Relaxed surfaces of CoSn (P6/mmm)

Miller indices refer to the conventional cell with roughly a = 5.2 Å, c = 4.2 Å. A slab's termination, or an adsorbate's site, needn't be the most stable one. Unless it was free, the lattice is the bulk crystal's, which may come from another functional.

A (0001) slab with C added as an adsorbate (CCo36Sn36, net moment 0.9 μB), relaxed in r2SCAN with the first 36 atoms held:
73
Lattice="-7.7531 4.626 0 -7.7531 -4.626 0 0 0 29.2985" pbc="T T F"
Sn -12.922 -1.522 5.835
Sn -7.753 -1.522 5.835
Sn -2.584 -1.522 5.835
Sn -12.922 1.522 5.835
Sn -7.753 1.522 5.835
Sn -2.584 1.522 5.835
Co -9.045 -2.313 8.049
Co -6.461 -2.313 8.049
Co -3.877 -2.313 8.049
Sn -10.338 0 7.973
Sn -5.169 0 7.973
Sn 0 0 7.973
Co -9.045 2.313 8.049
Co -6.461 2.313 8.049
Co -3.877 2.313 8.049
Co -12.922 0 8.059
Co -7.753 0 8.059
Co -2.584 0 8.059
Sn -12.922 -1.523 10.181
Sn -7.753 -1.523 10.181
Sn -2.584 -1.523 10.181
Sn -12.922 1.523 10.181
Sn -7.753 1.523 10.181
Sn -2.584 1.523 10.181
Co -9.045 -2.313 12.326
Co -6.461 -2.313 12.326
Co -3.877 -2.313 12.326
Co -12.922 0 12.326
Sn -10.338 0 12.326
Co -7.753 0 12.326
Sn -5.169 0 12.326
Co -2.584 0 12.326
Sn 0 0 12.326
Co -9.045 2.313 12.326
Co -6.461 2.313 12.326
Co -3.877 2.313 12.326
Sn -12.917 -1.526 14.474
Sn -7.758 -1.526 14.474
Sn -2.584 -1.526 14.483
Sn -12.918 1.525 14.474
Sn -7.757 1.525 14.474
Sn -2.584 1.524 14.48
Co -11.63 -2.312 16.627
Co -9.045 -2.312 16.627
Co -6.464 -2.32 16.612
Co -3.883 -2.317 16.629
Co -12.933 -0.004 16.612
Sn -10.338 0 16.627
Co -7.742 -0.004 16.612
Sn -5.161 -0.004 16.641
Co -2.584 -0.001 16.608
Sn -0.008 -0.004 16.641
Co -9.039 2.309 16.629
Co -6.458 2.306 16.612
Sn -2.584 -1.519 18.739
Sn -12.915 -1.529 18.766
Sn -7.76 -1.529 18.766
Sn -12.914 1.521 18.768
Sn -7.761 1.521 18.768
Sn -2.584 1.513 18.755
Co -6.464 -2.321 20.882
Co -12.883 -0.021 20.859
Co -7.792 -0.021 20.859
Co -2.584 0.005 20.911
Co -6.458 2.305 20.882
Co -9.04 -2.334 20.989
Co -3.865 -2.28 21.006
Co -9.057 2.346 21.006
Co -3.882 2.292 20.989
Sn -15.458 -0.015 21.227
Sn -10.338 0.002 21.228
Sn -5.218 -0.015 21.227
C -2.584 1.451 21.881

A (0001) slab with O added as an adsorbate (Co36OSn36, net moment 1.5 μB), relaxed in r2SCAN with the first 36 atoms held:
73
Lattice="-7.7531 4.626 0 -7.7531 -4.626 0 0 0 29.2985" pbc="T T F"
Sn -12.922 -1.522 5.835
Sn -7.753 -1.522 5.835
Sn -2.584 -1.522 5.835
Sn -12.922 1.522 5.835
Sn -7.753 1.522 5.835
Sn -2.584 1.522 5.835
Co -9.045 -2.313 8.049
Co -6.461 -2.313 8.049
Co -3.877 -2.313 8.049
Sn -10.338 0 7.973
Sn -5.169 0 7.973
Sn 0 0 7.973
Co -9.045 2.313 8.049
Co -6.461 2.313 8.049
Co -3.877 2.313 8.049
Co -12.922 0 8.059
Co -7.753 0 8.059
Co -2.584 0 8.059
Sn -12.922 -1.523 10.181
Sn -7.753 -1.523 10.181
Sn -2.584 -1.523 10.181
Sn -12.922 1.523 10.181
Sn -7.753 1.523 10.181
Sn -2.584 1.523 10.181
Co -9.045 -2.313 12.326
Co -6.461 -2.313 12.326
Co -3.877 -2.313 12.326
Co -12.922 0 12.326
Sn -10.338 0 12.326
Co -7.753 0 12.326
Sn -5.169 0 12.326
Co -2.584 0 12.326
Sn 0 0 12.326
Co -9.045 2.313 12.326
Co -6.461 2.313 12.326
Co -3.877 2.313 12.326
Sn -12.922 -1.524 14.476
Sn -7.753 -1.526 14.47
Sn -2.584 -1.524 14.476
Sn -12.92 1.525 14.474
Sn -7.753 1.525 14.473
Sn -2.587 1.525 14.474
Sn -7.753 -4.621 16.638
Co -9.047 -2.315 16.606
Co -6.46 -2.315 16.606
Co -12.923 0 16.624
Sn -10.336 -0.004 16.638
Co -7.753 0.007 16.604
Sn -5.17 -0.004 16.638
Co -2.583 0 16.623
Co -11.629 2.312 16.627
Co -9.042 2.314 16.628
Co -6.464 2.314 16.628
Co -3.877 2.312 16.628
Sn -7.753 -1.527 18.73
Sn -10.323 -3.089 18.769
Sn -5.183 -3.089 18.768
Sn -12.925 -1.52 18.772
Sn -2.581 -1.52 18.771
Sn -7.753 1.487 18.781
Co -11.62 -2.238 20.926
Co -3.887 -2.238 20.925
Co -12.968 0.016 20.852
Co -2.539 0.016 20.852
Co -9.052 2.272 20.876
Co -6.456 2.273 20.876
Co -9.116 -2.281 20.993
Co -6.39 -2.281 20.991
Co -7.754 -0.072 20.971
Sn -10.423 0.089 21.226
Sn -5.084 0.089 21.224
Sn -7.754 4.554 21.165
O -7.752 -1.561 22.051
